Relaxed point defects in Ca3Ga4O9 (Cmm2)

Each is one defect in a periodic cell, named by the atoms that it adds and removes. Nearby atoms may have rearranged, and its site needn't be the most stable one. Unless it was free, the lattice is the bulk crystal's, which may come from another functional.

O in place of one Ga atom (Ca18Ga23O55, charge +3), loosely relaxed in r2SCAN:
96
Lattice="0 0 -10.6168 7.1735 -8.388 0 -7.1735 -8.388 0" pbc="T T T"
Ca -1.839 -13.233 -10.451
Ca -4.002 -8.389 -10.454
Ca 1.916 -13.326 -10.429
Ca 3.795 -8.391 -10.414
Ca -1.841 -3.554 -10.447
Ca 1.916 -3.45 -10.436
Ca 0.319 -10.215 -10.093
Ca 0.337 -6.557 -10.1
O 1.672 -8.385 -9.224
O -5.804 -8.388 -8.855
O 5.653 -8.388 -8.874
O 4.203 -10.753 -8.835
O -4.098 -10.599 -8.817
O -4.09 -6.179 -8.808
O 4.205 -6.021 -8.829
O 1.497 -11.717 -8.696
O -1.389 -11.586 -8.716
O -1.381 -5.208 -8.711
O 1.504 -5.052 -8.695
O 0.024 -14.201 -8.554
O -1.246 -8.494 -8.612
O 0.022 -2.577 -8.554
Ga 5.631 -9.969 -7.963
Ga 5.633 -6.809 -7.961
Ga -5.604 -9.958 -7.941
Ga -5.6 -6.818 -7.941
Ga 0.01 -12.418 -7.848
Ga 0.011 -4.362 -7.847
Ga 2.905 -11.176 -7.611
Ga -2.814 -11.133 -7.598
Ga -2.804 -5.657 -7.575
Ga 2.905 -5.601 -7.606
Ga 1.691 -8.391 -7.445
O -1.397 -8.424 -7.327
O -3.559 -12.577 -6.595
O -0.092 -8.407 -6.59
O -3.567 -4.193 -6.599
O 2.344 -9.822 -6.47
O 2.335 -6.955 -6.471
O -2.296 -10.032 -6.203
O -5.486 -9.869 -6.161
O 5.549 -9.872 -6.173
O -5.5 -6.905 -6.159
O 5.545 -6.908 -6.172
O -2.311 -6.716 -6.154
O -0.003 -12.324 -6.058
O 0 -4.449 -6.057
Ca -7.138 -8.392 -5.366
Ca 1.886 -13.278 -5.152
Ca -3.851 -8.369 -5.244
Ca 3.968 -8.392 -5.194
Ca -1.867 -13.309 -5.124
Ca -1.872 -3.476 -5.129
Ca 1.884 -3.496 -5.148
Ca -0.151 -10.287 -4.992
Ca -0.179 -6.496 -5.005
O 4.132 -10.602 -3.576
O -5.666 -8.387 -3.57
O -0.885 -8.395 -3.587
O 0.625 -8.386 -3.62
O 4.129 -6.182 -3.575
O 1.416 -11.63 -3.471
O -4.205 -10.715 -3.537
O 5.783 -8.391 -3.537
O -4.212 -6.059 -3.539
O 1.419 -5.139 -3.47
O -1.449 -11.664 -3.405
O -1.451 -5.111 -3.4
O -0.027 -14.187 -3.211
O -0.022 -2.589 -3.214
Ga -5.632 -9.957 -2.634
Ga 5.599 -9.964 -2.622
Ga -5.636 -6.819 -2.631
Ga 5.598 -6.818 -2.623
Ga 0.017 -12.383 -2.525
Ga 0.018 -4.393 -2.526
Ga -2.901 -11.195 -2.355
Ga 2.847 -11.159 -2.385
Ga -2.906 -5.582 -2.358
Ga 2.846 -5.618 -2.386
Ga 1.396 -8.387 -1.852
Ga -1.612 -8.391 -1.796
O 3.573 -12.549 -1.327
O 3.578 -4.231 -1.328
O -2.542 -9.825 -1.194
O 2.3 -9.838 -1.225
O -2.558 -6.963 -1.207
O 2.295 -6.935 -1.221
O -5.593 -9.869 -0.842
O 5.462 -9.909 -0.84
O -0.103 -8.386 -0.801
O -5.597 -6.905 -0.839
O 5.461 -6.875 -0.841
O 0.071 -12.233 -0.729
O 0.072 -4.545 -0.73
Ca 7.094 -8.389 -0.066

O in place of one Ga atom (Ca18Ga23O55, charge -1), loosely relaxed in r2SCAN:
96
Lattice="0 0 -10.6168 7.1735 -8.388 0 -7.1735 -8.388 0" pbc="T T T"
Ca -1.983 -3.702 -10.455
Ca -1.842 -13.308 -10.403
Ca 3.732 -8.391 -10.358
Ca 1.849 -3.4 -10.359
Ca 1.707 -13.421 -10.284
Ca -3.583 -8.154 -10.32
Ca -0.041 -10.031 -10.171
Ca 0.119 -6.717 -10.131
O -3.82 -6.079 -9.292
O 1.608 -8.354 -9.207
O -1.469 -8.346 -9.188
O 4.191 -10.807 -8.871
O 5.648 -8.468 -8.894
O -0.185 -14.014 -8.792
O 1.36 -11.588 -8.757
O -1.554 -11.537 -8.783
O -4.255 -10.322 -8.775
O 4.241 -6.181 -8.834
O -1.318 -5.109 -8.667
O 1.557 -5.04 -8.697
O 0.063 -2.553 -8.447
O -6.388 -8.102 -7.957
Ga 5.83 -6.859 -7.982
Ga -0.107 -12.363 -7.926
Ga 5.579 -10.023 -7.948
Ga -2.914 -5.689 -7.808
Ga 0.089 -4.395 -7.778
Ga 2.826 -11.201 -7.705
Ga -2.926 -11.032 -7.656
Ga -5.69 -9.871 -7.723
Ga 2.98 -5.642 -7.653
Ga 1.648 -8.369 -7.404
Ga -1.575 -8.333 -7.381
O -5.237 -7.281 -7.386
O 3.508 -12.664 -6.709
O -3.561 -12.526 -6.661
O 2.473 -9.824 -6.558
O -2.341 -9.793 -6.461
O 0.044 -8.361 -6.503
O -2.443 -6.923 -6.526
O 2.432 -6.926 -6.474
O 5.539 -9.979 -6.154
O 5.609 -6.896 -6.18
O -0.034 -12.235 -6.116
O -5.454 -9.962 -5.962
O -5.457 -7.065 -5.993
O 0.072 -4.557 -5.983
Ca -0.046 -0.099 -5.35
Ca -1.854 -13.281 -5.185
Ca 1.815 -13.266 -5.231
Ca -1.904 -3.631 -5.206
Ca 3.73 -8.443 -5.093
Ca 1.932 -3.589 -5.063
Ca -3.685 -8.441 -5.016
Ca -0.061 -10.045 -4.883
Ca 0.09 -6.739 -4.829
O -1.513 -8.398 -3.916
O 1.593 -8.398 -3.917
O 4.193 -10.793 -3.575
O -4.238 -6.073 -3.595
O 1.413 -11.673 -3.487
O -4.196 -10.712 -3.454
O -5.759 -8.399 -3.519
O 5.639 -8.428 -3.54
O 4.19 -6.006 -3.523
O -1.472 -11.66 -3.434
O -1.441 -5.104 -3.412
O 1.442 -5.14 -3.358
O -0.022 -14.2 -3.24
O 0.009 -2.595 -3.179
Ga -0.015 -12.379 -2.552
Ga -5.63 -9.953 -2.564
Ga 5.58 -10.021 -2.61
Ga -5.636 -6.814 -2.62
Ga 5.595 -6.829 -2.643
Ga -0.007 -4.397 -2.487
Ga 2.837 -11.197 -2.382
Ga -2.918 -5.604 -2.4
Ga -2.851 -11.153 -2.283
Ga 2.889 -5.586 -2.281
Ga -1.568 -8.381 -2.114
Ga 1.644 -8.379 -2.112
O 3.482 -12.631 -1.354
O 2.468 -9.815 -1.258
O -2.396 -6.936 -1.288
O -3.599 -12.551 -1.234
O -2.376 -9.79 -1.177
O 0.036 -8.363 -1.212
O 2.435 -6.953 -1.178
O 5.527 -6.931 -0.86
O -0.041 -12.204 -0.771
O 5.549 -9.997 -0.821
O -5.587 -9.848 -0.776
O -5.6 -6.948 -0.842
O 0.037 -4.541 -0.692
Ca 7.121 -8.4 -0.035

O in place of one Ga atom (Ca18Ga23O55, charge -3), loosely relaxed in r2SCAN:
96
Lattice="0 0 -10.6168 7.1735 -8.388 0 -7.1735 -8.388 0" pbc="T T T"
Ca -7.097 -8.447 -10.602
Ca -1.895 -13.251 -10.355
Ca 1.752 -3.508 -10.359
Ca 1.595 -13.514 -10.285
Ca 3.792 -8.467 -10.335
Ca -3.68 -8.021 -10.276
Ca -2.175 -3.945 -10.303
Ca 0.026 -10.09 -10.051
Ca -0.011 -6.76 -10.061
O -3.671 -5.73 -9.472
O -1.514 -8.412 -9.189
O 1.569 -8.434 -9.165
O -5.528 -8.414 -8.983
O -0.259 -14.083 -8.859
O 4.201 -10.687 -8.869
O 5.763 -8.449 -8.846
O 4.15 -6.197 -8.849
O 1.47 -11.697 -8.692
O -1.352 -11.623 -8.653
O -4.176 -10.925 -8.739
O 1.466 -5.193 -8.666
O -1.378 -5.225 -8.52
O 0.081 -2.627 -8.433
Ga 5.677 -10.038 -7.959
Ga -5.503 -9.855 -7.958
Ga 5.718 -6.827 -8.007
Ga 0.087 -12.573 -7.805
Ga 2.897 -11.143 -7.655
Ga -3.243 -5.68 -7.706
Ga 0.036 -4.447 -7.746
Ga -2.785 -11.196 -7.591
Ga 2.926 -5.651 -7.617
Ga 1.599 -8.368 -7.363
Ga -1.64 -8.343 -7.39
O 1.904 -14.294 -7.133
O -3.498 -12.647 -6.552
O -2.643 -7.02 -6.593
O -3.439 -4.073 -6.612
O -2.337 -9.839 -6.451
O 2.38 -9.828 -6.485
O -0.023 -8.275 -6.489
O 2.451 -6.974 -6.442
O 5.544 -9.882 -6.163
O 5.586 -6.874 -6.204
O -5.483 -9.878 -6.142
O -0.043 -12.214 -6.023
O -5.538 -6.834 -6.007
O 0.116 -4.568 -5.94
Ca 0.005 -16.766 -5.463
Ca 1.932 -13.143 -5.205
Ca 1.943 -3.512 -5.159
Ca -1.799 -13.321 -5.104
Ca 3.745 -8.454 -5.059
Ca -3.764 -8.382 -5.108
Ca -1.775 -3.502 -5.144
Ca -0.107 -10.03 -4.896
Ca 0.093 -6.711 -4.769
O -1.523 -8.362 -3.894
O 1.578 -8.367 -3.864
O 4.161 -10.703 -3.562
O -5.74 -8.395 -3.623
O -4.19 -6.08 -3.616
O -4.213 -10.703 -3.54
O 5.723 -8.415 -3.519
O 4.19 -6.073 -3.496
O -1.511 -11.644 -3.39
O 1.374 -11.598 -3.435
O -1.443 -5.095 -3.427
O 1.442 -5.086 -3.344
O -0.06 -2.606 -3.25
O -0.043 -14.167 -3.204
Ga -5.674 -9.964 -2.677
Ga -5.634 -6.803 -2.721
Ga 5.573 -9.996 -2.559
Ga 5.609 -6.843 -2.577
Ga -0.04 -12.343 -2.519
Ga -0.032 -4.379 -2.465
Ga 2.83 -11.159 -2.355
Ga -2.907 -5.599 -2.399
Ga -2.931 -11.132 -2.289
Ga 2.875 -5.608 -2.288
Ga -1.604 -8.379 -2.085
Ga 1.6 -8.39 -2.053
O 3.43 -12.635 -1.401
O -2.329 -6.877 -1.252
O 3.547 -4.174 -1.255
O 2.432 -9.818 -1.196
O -2.539 -9.73 -1.213
O -0.007 -8.438 -1.158
O 2.434 -6.968 -1.166
O -5.548 -6.98 -0.955
O -5.697 -10.035 -0.912
O 5.469 -10.012 -0.784
O 5.541 -6.909 -0.799
O -0.075 -12.182 -0.736
O -0.087 -4.614 -0.68

O in place of one Ga atom (Ca18Ga23O55, charge -5), loosely relaxed in r2SCAN:
96
Lattice="0 0 -10.6168 7.1735 -8.388 0 -7.1735 -8.388 0" pbc="T T T"
Ca 1.779 -3.539 -10.379
Ca -1.813 -13.288 -10.349
Ca -3.625 -8.617 -10.259
Ca 3.731 -8.44 -10.323
Ca -2.198 -3.748 -10.302
Ca 0.155 -10.059 -10.227
Ca 0.028 -6.786 -10.08
O -1.279 -8.541 -9.296
O 1.679 -8.274 -9.234
Ca -5.397 -6.31 -9.084
O 4.188 -10.533 -8.892
O -5.986 -8.422 -8.932
O -3.948 -4.636 -8.907
O -4.284 -10.645 -8.829
O 5.645 -8.337 -8.842
O 4.12 -6.097 -8.818
O -1.659 -11.607 -8.714
O -1.321 -5.253 -8.686
O 1.468 -5.089 -8.685
O -0.288 -13.953 -8.581
O 1.168 -11.225 -8.538
O -0.034 -2.599 -8.459
O -3.447 -7.346 -8.353
Ga 5.595 -9.917 -7.914
Ga -5.683 -9.814 -7.903
Ga 5.636 -6.762 -7.921
Ga -0.157 -12.23 -7.838
Ga 2.903 -11.407 -7.84
Ga 0.002 -4.394 -7.802
Ga -2.996 -11.083 -7.591
Ga -2.911 -5.672 -7.65
Ga 2.839 -5.689 -7.598
Ga -1.765 -8.224 -7.543
Ga 1.606 -8.563 -7.441
O 2.62 -9.889 -6.629
O -0.044 -8.523 -6.626
O 3.52 -4.19 -6.575
O -2.515 -9.692 -6.528
O 2.323 -7.019 -6.477
O -3.516 -4.187 -6.441
O -2.052 -6.727 -6.294
O -5.531 -9.872 -6.112
O 5.642 -9.859 -6.12
O 5.448 -6.888 -6.13
O -5.55 -6.807 -6.076
O -0.136 -12.185 -6.017
O 0.066 -4.514 -6.006
Ca 0.078 -16.629 -5.387
Ca -3.811 -8.062 -5.275
Ca -1.916 -13.268 -5.159
Ca 1.821 -13.258 -5.212
Ca 3.739 -8.52 -5.142
Ca -1.835 -3.513 -5.144
Ca 1.841 -3.482 -5.122
Ca -0.075 -6.773 -5.016
Ca -0.157 -10.035 -4.901
O 1.557 -8.452 -3.963
O -1.567 -8.39 -3.912
O 4.149 -10.63 -3.607
O -1.475 -11.691 -3.461
O -4.222 -10.86 -3.466
O -5.698 -8.396 -3.468
O 5.738 -8.39 -3.502
O -4.233 -6.079 -3.526
O 4.227 -6.013 -3.487
O 1.402 -11.659 -3.435
O -1.42 -5.15 -3.447
O 1.445 -5.115 -3.373
O -0.029 -2.621 -3.203
O 0.014 -14.208 -3.107
Ga -5.609 -10.002 -2.622
Ga 5.579 -9.996 -2.613
Ga 5.62 -6.819 -2.574
Ga -0.013 -12.372 -2.509
Ga -5.581 -6.818 -2.494
Ga -0.027 -4.434 -2.485
Ga 2.852 -11.176 -2.385
Ga -2.875 -5.624 -2.386
Ga -2.846 -11.23 -2.301
Ga 2.878 -5.599 -2.313
Ga 1.609 -8.394 -2.165
Ga -1.625 -8.364 -2.115
O -3.494 -4.152 -1.484
O -2.457 -9.805 -1.265
O 0.009 -8.317 -1.268
O 2.485 -7.013 -1.254
O 2.368 -9.839 -1.237
O -2.471 -6.966 -1.22
O 3.572 -4.218 -1.219
O -0.279 -12.05 -0.791
O -5.583 -10.004 -0.841
O 5.463 -10.023 -0.833
O 5.523 -6.933 -0.796
O -5.555 -7.003 -0.718
O -0.055 -4.605 -0.697
Ca -0.073 -0.156 -0.077

O in place of one Ga atom (Ca18Ga23O55, charge +2, atomic moments summing to 0.9 μB), loosely relaxed in r2SCAN:
96
Lattice="0 0 -10.6168 7.1735 -8.388 0 -7.1735 -8.388 0" pbc="T T T"
Ca 1.917 -13.328 -10.413
Ca -1.828 -13.231 -10.432
Ca -3.986 -8.394 -10.43
Ca 3.803 -8.393 -10.417
Ca -1.829 -3.552 -10.428
Ca 1.92 -3.456 -10.413
Ca 0.305 -10.19 -10.079
Ca 0.308 -6.594 -10.076
O 1.73 -8.389 -9.241
O -1.109 -8.425 -8.886
O 5.668 -8.39 -8.86
O 4.202 -10.733 -8.842
O -4.094 -10.607 -8.787
O -5.797 -8.389 -8.849
O -4.091 -6.174 -8.786
O 4.207 -6.039 -8.838
O 1.483 -11.706 -8.704
O -1.41 -11.596 -8.692
O -1.405 -5.19 -8.687
O 1.488 -5.074 -8.699
O 0.02 -14.201 -8.554
O 0.019 -2.579 -8.553
Ga -5.604 -9.961 -7.931
Ga 5.629 -9.971 -7.949
Ga -5.602 -6.818 -7.932
Ga 5.632 -6.81 -7.949
Ga 0.002 -12.413 -7.846
Ga 0.005 -4.366 -7.843
Ga 2.892 -11.155 -7.625
O -1.352 -8.382 -7.583
Ga 2.901 -5.616 -7.619
Ga -2.807 -11.101 -7.526
Ga 1.681 -8.384 -7.459
Ga -2.808 -5.675 -7.519
O -0.11 -8.383 -6.718
O 3.579 -12.548 -6.611
O 3.589 -4.222 -6.603
O 2.35 -9.806 -6.479
O 2.363 -6.971 -6.478
O -5.522 -9.872 -6.152
O 5.544 -9.881 -6.159
O -5.528 -6.907 -6.152
O 5.546 -6.907 -6.16
O 0.002 -12.332 -6.055
O -2.354 -10.099 -6.084
O -2.364 -6.648 -6.058
O 0.006 -4.445 -6.052
Ca -7.133 -8.394 -5.349
Ca -3.804 -8.378 -5.297
Ca 1.897 -13.276 -5.153
Ca 3.963 -8.393 -5.209
Ca -1.886 -13.283 -5.132
Ca -0.261 -10.252 -5.07
Ca -0.273 -6.523 -5.064
Ca -1.892 -3.51 -5.136
Ca 1.897 -3.502 -5.148
O 0.603 -8.388 -3.655
O 4.148 -10.632 -3.568
O -5.653 -8.389 -3.555
O -0.908 -8.393 -3.595
O 4.142 -6.161 -3.568
O 1.429 -11.648 -3.458
O -4.218 -10.749 -3.507
O 5.77 -8.393 -3.53
O -4.225 -6.024 -3.505
O 1.43 -5.128 -3.454
O -1.447 -11.676 -3.385
O -1.446 -5.103 -3.377
O -0.024 -14.192 -3.195
O -0.016 -2.589 -3.191
Ga -5.627 -9.96 -2.621
Ga 5.603 -9.972 -2.618
Ga -5.632 -6.818 -2.621
Ga 5.6 -6.814 -2.618
Ga 0.026 -12.381 -2.518
Ga 0.027 -4.399 -2.51
Ga 2.856 -11.177 -2.379
Ga 2.854 -5.608 -2.379
Ga -2.898 -11.204 -2.343
Ga -2.9 -5.578 -2.342
Ga 1.408 -8.39 -1.895
Ga -1.613 -8.393 -1.798
O 3.586 -12.548 -1.294
O 2.325 -9.828 -1.25
O 3.588 -4.236 -1.298
O -2.543 -9.826 -1.191
O -2.553 -6.965 -1.197
O 2.319 -6.951 -1.246
O -5.586 -9.873 -0.826
O 5.476 -9.91 -0.834
O -0.082 -8.391 -0.843
O -5.591 -6.91 -0.826
O 5.475 -6.875 -0.834
O 0.077 -12.228 -0.719
O 0.078 -4.555 -0.711
Ca 7.101 -8.393 -0.056

O in place of one Ga atom (Ca18Ga23O55, charge -2, atomic moments summing to 0.9 μB), loosely relaxed in r2SCAN:
96
Lattice="0 0 -10.6168 7.1735 -8.388 0 -7.1735 -8.388 0" pbc="T T T"
Ca -7.107 -8.439 -10.602
Ca -1.891 -13.267 -10.373
Ca 1.772 -3.486 -10.371
Ca 1.617 -13.479 -10.3
Ca 3.788 -8.46 -10.339
Ca -3.703 -8.031 -10.268
Ca -2.144 -3.907 -10.348
Ca 0.003 -10.06 -10.094
Ca 0.061 -6.748 -10.067
O -3.675 -5.724 -9.434
O -1.502 -8.375 -9.193
O 1.593 -8.434 -9.163
O 4.209 -10.728 -8.856
O -5.576 -8.332 -8.939
O -0.2 -14.047 -8.799
O -4.198 -10.837 -8.756
O 5.747 -8.444 -8.839
O 4.196 -6.179 -8.829
O 1.429 -11.659 -8.711
O -1.431 -11.578 -8.712
O 1.507 -5.168 -8.671
O -1.301 -5.194 -8.555
O 0.087 -2.596 -8.437
Ga 5.667 -10.035 -7.957
Ga -5.527 -9.803 -7.955
Ga 5.761 -6.821 -7.994
Ga -0.015 -12.445 -7.855
Ga -3.004 -5.684 -7.767
Ga 0.098 -4.4 -7.751
Ga 2.882 -11.182 -7.679
Ga -2.844 -11.183 -7.6
Ga 2.942 -5.676 -7.614
Ga -1.611 -8.369 -7.394
Ga 1.62 -8.409 -7.36
O 1.905 -14.501 -7.052
O -3.517 -12.642 -6.56
O -2.605 -7.03 -6.588
O -3.532 -4.189 -6.644
O -2.319 -9.857 -6.452
O 2.389 -9.881 -6.481
O -0.002 -8.3 -6.483
O 2.485 -7.011 -6.45
O 5.521 -9.933 -6.157
O 5.696 -6.879 -6.188
O -0.06 -12.21 -6.053
O -5.481 -9.868 -6.137
O -5.476 -6.888 -5.954
O 0.1 -4.566 -5.949
Ca -0.042 -0.094 -5.392
Ca 1.87 -13.056 -5.174
Ca -1.823 -3.555 -5.157
Ca -1.821 -13.331 -5.109
Ca -3.692 -8.481 -5.059
Ca 1.925 -3.509 -5.144
Ca 3.711 -8.498 -5.022
Ca -0.13 -10.026 -4.877
Ca 0.093 -6.717 -4.776
O -1.544 -8.373 -3.891
O 1.569 -8.371 -3.864
O 4.149 -10.725 -3.565
O -5.725 -8.38 -3.618
O -4.231 -6.023 -3.647
O -4.204 -10.679 -3.545
O 5.708 -8.437 -3.504
O 4.179 -6.094 -3.502
O -1.518 -11.65 -3.404
O 1.353 -11.583 -3.434
O -1.449 -5.1 -3.424
O 1.445 -5.085 -3.357
O -0.054 -14.165 -3.22
O -0.051 -2.602 -3.25
Ga -5.667 -9.951 -2.667
Ga -5.639 -6.787 -2.715
Ga 5.564 -10.023 -2.553
Ga 5.604 -6.851 -2.586
Ga -0.056 -12.347 -2.518
Ga -0.027 -4.384 -2.473
Ga -2.934 -5.589 -2.414
Ga 2.812 -11.152 -2.348
Ga -2.926 -11.13 -2.291
Ga 2.873 -5.608 -2.292
Ga -1.62 -8.367 -2.077
Ga 1.596 -8.375 -2.053
O 3.417 -12.628 -1.397
O -2.394 -6.883 -1.272
O 3.552 -4.174 -1.265
O 2.421 -9.806 -1.197
O -2.523 -9.739 -1.203
O -0.016 -8.405 -1.167
O 2.412 -6.949 -1.152
O -5.684 -10.002 -0.901
O -5.563 -6.957 -0.949
O 5.463 -10.042 -0.777
O 5.536 -6.92 -0.806
O -0.079 -12.183 -0.738
O -0.066 -4.608 -0.688

O in place of one Ga atom (Ca18Ga23O55, charge -4, atomic moments summing to 0.9 μB), loosely relaxed in r2SCAN:
96
Lattice="0 0 -10.6168 7.1735 -8.388 0 -7.1735 -8.388 0" pbc="T T T"
Ca -1.827 -13.28 -10.36
Ca 1.774 -3.547 -10.396
Ca -3.77 -8.658 -10.327
Ca 3.713 -8.44 -10.304
Ca -2.209 -3.737 -10.306
Ca 0.089 -10.06 -10.208
Ca 0.047 -6.744 -10.072
Ca 1.741 -14.618 -9.256
O -1.371 -8.428 -9.241
O 1.625 -8.28 -9.221
O -5.892 -8.382 -8.986
O -4.292 -10.646 -8.851
O 4.174 -10.526 -8.887
O -3.965 -4.646 -8.872
O 5.691 -8.339 -8.83
O 4.126 -6.109 -8.818
O -1.637 -11.568 -8.725
O -1.343 -5.238 -8.663
O 1.46 -5.085 -8.692
O -0.279 -13.937 -8.588
O 1.174 -11.187 -8.522
O -0.037 -2.575 -8.468
O -3.447 -7.384 -8.371
Ga 5.581 -9.915 -7.901
Ga -5.685 -9.786 -7.929
Ga 5.647 -6.756 -7.923
Ga -0.146 -12.215 -7.835
Ga 2.901 -11.398 -7.813
Ga 0 -4.376 -7.801
Ga -3.009 -11.089 -7.613
Ga 2.833 -5.691 -7.608
Ga -2.919 -5.643 -7.609
Ga 1.623 -8.579 -7.427
Ga -1.708 -8.262 -7.439
O 2.642 -9.891 -6.603
O -0.018 -8.557 -6.582
O 3.525 -4.195 -6.595
O -2.521 -9.719 -6.518
O 2.335 -7.029 -6.485
O -3.505 -4.171 -6.41
O -2.081 -6.757 -6.298
O -5.368 -6.838 -6.196
O -5.543 -9.879 -6.139
O 5.647 -9.847 -6.108
O 5.52 -6.866 -6.126
O -0.115 -12.207 -6.014
O 0.057 -4.518 -6.006
Ca 0.101 -16.646 -5.425
Ca -1.921 -13.255 -5.152
Ca 1.837 -13.258 -5.227
Ca -3.746 -8.162 -5.166
Ca 3.743 -8.514 -5.115
Ca -1.818 -3.493 -5.121
Ca 1.842 -3.488 -5.139
Ca -0.065 -6.773 -4.991
Ca -0.105 -10.057 -4.844
O -1.577 -8.411 -3.891
O 1.539 -8.441 -3.925
O 4.142 -10.615 -3.594
O -4.231 -6.084 -3.565
O -4.208 -10.836 -3.491
O -5.672 -8.4 -3.525
O 5.783 -8.396 -3.512
O 4.22 -6.034 -3.497
O -1.464 -11.698 -3.444
O 1.413 -11.67 -3.439
O -1.427 -5.16 -3.445
O 1.441 -5.11 -3.375
O -0.032 -2.621 -3.202
O 0.019 -14.213 -3.148
Ga -5.615 -10.001 -2.651
Ga 5.579 -9.989 -2.608
Ga 5.626 -6.825 -2.588
Ga 0.002 -12.385 -2.502
Ga -5.586 -6.826 -2.544
Ga -0.034 -4.434 -2.486
Ga 2.847 -11.167 -2.369
Ga -2.889 -5.628 -2.392
Ga -2.849 -11.228 -2.307
Ga 2.875 -5.609 -2.316
Ga -1.648 -8.374 -2.088
Ga 1.585 -8.389 -2.123
O -3.516 -4.166 -1.476
O -2.449 -9.831 -1.227
O 2.345 -9.841 -1.215
O -0.023 -8.31 -1.226
O -2.539 -6.987 -1.23
O 2.458 -6.996 -1.227
O 3.564 -4.216 -1.236
O -5.584 -10 -0.866
O -0.245 -12.073 -0.776
O 5.446 -10.02 -0.828
O -5.573 -7.03 -0.778
O 5.524 -6.925 -0.807
O -0.074 -4.604 -0.696
Ca -0.093 -0.159 -0.08

Ca in place of one O atom (Ca19Ga24O53, charge +2), relaxed in r2SCAN:
96
Lattice="0 0 -10.6168 7.1735 -8.388 0 -7.1735 -8.388 0" pbc="T T T"
Ca -0.004 -0.118 -10.61
Ca 3.92 -7.981 -10.497
Ca 1.826 -13.621 -10.443
Ca -1.711 -13.195 -10.398
Ca 1.918 -3.616 -10.441
Ca -1.775 -3.513 -10.376
Ca -3.845 -8.416 -10.332
Ca 2.186 -10.616 -10.203
Ca -0.747 -9.91 -10.191
Ca -0.148 -6.684 -10.178
O 1.433 -8.802 -9.243
O -1.767 -8.278 -9.132
O 4.251 -6.008 -8.93
O -4.192 -10.776 -8.817
O 3.98 -10.845 -8.78
O -5.766 -8.426 -8.783
O 5.604 -8.405 -8.839
O -4.206 -6.117 -8.768
O -1.32 -11.619 -8.665
O 1.414 -5.189 -8.725
O -1.47 -5.15 -8.69
O 0.054 -14.162 -8.542
O -0.104 -2.615 -8.507
Ga -5.656 -10.039 -7.915
Ga 5.455 -9.987 -7.921
Ga 5.633 -6.789 -7.922
Ga 0.265 -12.268 -7.822
Ga -5.639 -6.854 -7.838
Ga -0.011 -4.439 -7.812
Ga 2.897 -5.654 -7.709
Ga -2.843 -11.214 -7.622
Ga -2.865 -5.684 -7.584
Ga 2.678 -11.398 -7.456
Ga 1.61 -8.545 -7.428
Ga -1.644 -8.403 -7.325
O 2.625 -7.161 -6.748
O 3.602 -4.267 -6.631
O -2.42 -9.87 -6.473
O 0.014 -8.364 -6.543
O -3.554 -4.297 -6.487
O 2.342 -9.943 -6.403
O -2.396 -6.975 -6.396
O -5.566 -9.962 -6.132
O 5.472 -9.891 -6.144
O -5.53 -6.935 -6.063
O 5.619 -6.857 -6.14
O 0.004 -12.217 -6.015
O 0.035 -4.61 -6.024
Ca -0.007 -0.06 -5.352
Ca 1.826 -13.306 -5.069
Ca -1.826 -13.229 -5.145
Ca 3.748 -8.416 -5.081
Ca 1.896 -3.566 -5.138
Ca -1.805 -3.532 -5.137
Ca -3.752 -8.471 -5.05
Ca 0.058 -10.029 -4.852
Ca -0.145 -6.743 -4.843
O -1.611 -8.398 -3.885
O 1.517 -8.283 -3.93
O 4.289 -10.691 -3.588
O -4.165 -10.733 -3.527
O -5.679 -8.422 -3.54
O 5.76 -8.345 -3.488
O 4.236 -6.018 -3.514
O 1.472 -11.577 -3.426
O -4.202 -5.984 -3.422
O -1.459 -5.082 -3.352
O 1.464 -5.066 -3.382
O -1.369 -11.64 -3.308
O 0.008 -2.574 -3.178
O 0.08 -14.117 -3.084
Ga -5.593 -9.993 -2.597
Ga 5.647 -9.931 -2.586
Ga -5.591 -6.865 -2.616
Ga 5.672 -6.746 -2.616
Ga 2.946 -11.099 -2.462
Ga 0.012 -4.381 -2.495
Ga 0.101 -12.288 -2.435
Ga -2.847 -11.134 -2.329
Ga -2.878 -5.529 -2.253
Ga 2.914 -5.534 -2.341
Ga -1.64 -8.308 -2.1
Ga 1.578 -8.237 -2.135
O 2.673 -9.593 -1.418
O -3.474 -12.564 -1.257
O 3.498 -12.462 -1.198
O -2.443 -9.766 -1.164
O -0.011 -8.408 -1.197
O 2.367 -6.826 -1.169
O -2.394 -6.883 -1.121
O -5.54 -9.985 -0.804
O 5.504 -9.886 -0.793
O -5.521 -7.091 -0.836
O 5.66 -6.801 -0.814
O -0.014 -4.571 -0.701
O 0.288 -12.017 -0.609
